Relaxed structures: MoO3 on ZnPS3

In the stack, the two sheets are strained by up to about 3% to share a cell.

The stack (Mo26O78P12S36Zn12), relaxed in r2SCAN+rVV10:
164
Lattice="11.7738 0 0 2.3286 15.6407 0 0 0 26.5227" pbc="T T F"
S 1.952 0.021 6.998
S 7.837 0.018 6.996
S 4.866 1.691 7.011
S 10.752 1.69 7.015
S 1.808 3.492 6.995
S 7.699 3.496 6.993
S 4.687 5.236 6.993
S 10.577 5.237 7.002
S 1.713 6.902 7.009
S 7.603 6.905 7.014
S 4.552 8.707 6.999
S 10.437 8.707 6.997
S 7.428 10.449 6.999
S 13.316 10.452 6.995
S 4.456 12.118 7.015
S 10.341 12.121 7.011
S 7.287 13.919 6.994
S 13.176 13.921 6.992
P -0.001 0 7.509
P 5.883 0 7.506
P 2.735 5.213 7.506
P 8.624 5.215 7.512
P 5.474 10.428 7.513
P 11.361 10.431 7.503
Zn 2.858 1.73 8.604
Zn 8.74 1.73 8.602
Zn 5.762 3.474 8.595
Zn 11.65 3.471 8.597
Zn 5.615 6.941 8.603
Zn 11.503 6.944 8.604
Zn 2.602 8.691 8.595
Zn 8.489 8.694 8.6
Zn 2.456 12.157 8.603
Zn 8.344 12.157 8.602
Zn 5.356 13.901 8.606
Zn 11.243 13.9 8.605
P 2.743 5.204 9.693
P 8.627 5.204 9.702
P 5.479 10.42 9.704
P 11.365 10.423 9.688
P 2.334 15.628 9.698
P 8.217 15.632 9.695
S 0.925 1.715 10.211
S 6.824 1.712 10.192
S 3.771 3.515 10.181
S 9.646 3.511 10.191
S 0.792 5.185 10.214
S 6.666 5.18 10.189
S 3.665 6.933 10.179
S 9.553 6.927 10.213
S 6.501 8.728 10.197
S 12.389 8.732 10.171
S 3.524 10.398 10.211
S 9.413 10.404 10.197
S 6.408 12.143 10.21
S 12.289 12.143 10.204
S 3.354 13.934 10.184
S 9.236 13.944 10.193
S 6.262 15.623 10.204
S 12.153 15.603 10.199
O 9.448 0.957 13.239
O 5.995 2.155 13.239
O 2.552 3.354 13.234
O 10.893 4.558 13.234
O 7.465 5.763 13.239
O 4.017 6.964 13.248
O 12.339 8.155 13.243
O 8.89 9.36 13.237
O 5.45 10.567 13.23
O 2.012 11.772 13.234
O 10.341 12.971 13.232
O 6.9 14.176 13.232
O 3.446 15.39 13.234
Mo 9.403 0.81 14.905
Mo 5.957 2.013 14.906
Mo 2.514 3.215 14.901
Mo 10.846 4.418 14.901
Mo 7.404 5.622 14.905
Mo 3.958 6.823 14.912
Mo 12.287 8.025 14.909
Mo 8.843 9.23 14.904
Mo 5.401 10.435 14.898
Mo 1.958 11.636 14.9
Mo 10.289 12.84 14.899
Mo 6.845 14.043 14.899
Mo 3.401 15.247 14.901
O 5.311 0.394 15.135
O 1.867 1.598 15.135
O 10.198 2.802 15.134
O 6.755 4.005 15.135
O 3.31 5.205 15.135
O 11.639 6.408 15.139
O 8.197 7.613 15.139
O 4.754 8.819 15.136
O 13.085 10.02 15.134
O 9.64 11.224 15.135
O 6.196 12.427 15.134
O 2.753 13.631 15.133
O 11.084 14.832 15.133
O 11.225 0.482 15.458
O 7.779 1.685 15.459
O 4.334 2.888 15.458
O 0.892 4.091 15.457
O 9.223 5.293 15.46
O 5.78 6.497 15.46
O 2.334 7.699 15.462
O 10.665 8.904 15.459
O 7.221 10.107 15.456
O 3.779 11.311 15.456
O 12.109 12.512 15.456
O 8.665 13.716 15.455
O 5.221 14.919 15.455
O 9.501 1.061 17.304
O 6.056 2.264 17.305
O 2.612 3.467 17.303
O 10.944 4.67 17.305
O 7.5 5.873 17.305
O 4.056 7.076 17.305
O 12.387 8.279 17.305
O 8.942 9.483 17.306
O 5.499 10.685 17.303
O 2.056 11.889 17.304
O 10.386 13.091 17.305
O 6.943 14.296 17.305
O 3.499 15.498 17.303
O 3.638 1.149 17.627
O 11.97 2.351 17.627
O 8.525 3.555 17.627
O 5.081 4.758 17.626
O 1.638 5.961 17.627
O 9.97 7.164 17.626
O 6.525 8.367 17.627
O 3.081 9.57 17.626
O 11.412 10.773 17.627
O 7.968 11.977 17.626
O 4.525 13.18 17.627
O 12.855 14.383 17.627
O 9.412 15.586 17.626
Mo 11.322 0.736 17.862
Mo 7.878 1.94 17.862
Mo 4.433 3.142 17.862
Mo 0.991 4.345 17.862
Mo 9.322 5.548 17.862
Mo 5.878 6.751 17.862
Mo 2.434 7.955 17.863
Mo 10.764 9.157 17.862
Mo 7.32 10.361 17.862
Mo 3.877 11.564 17.861
Mo 12.208 12.767 17.862
Mo 8.764 13.97 17.862
Mo 5.32 15.173 17.861
O 11.273 0.601 19.526
O 7.83 1.803 19.525
O 4.385 3.008 19.526
O 0.941 4.209 19.526
O 9.272 5.412 19.526
O 5.828 6.616 19.526
O 2.386 7.819 19.527
O 10.715 9.02 19.526
O 7.271 10.224 19.526
O 3.829 11.427 19.525
O 12.159 12.63 19.526
O 8.715 13.833 19.526
O 5.27 15.037 19.525
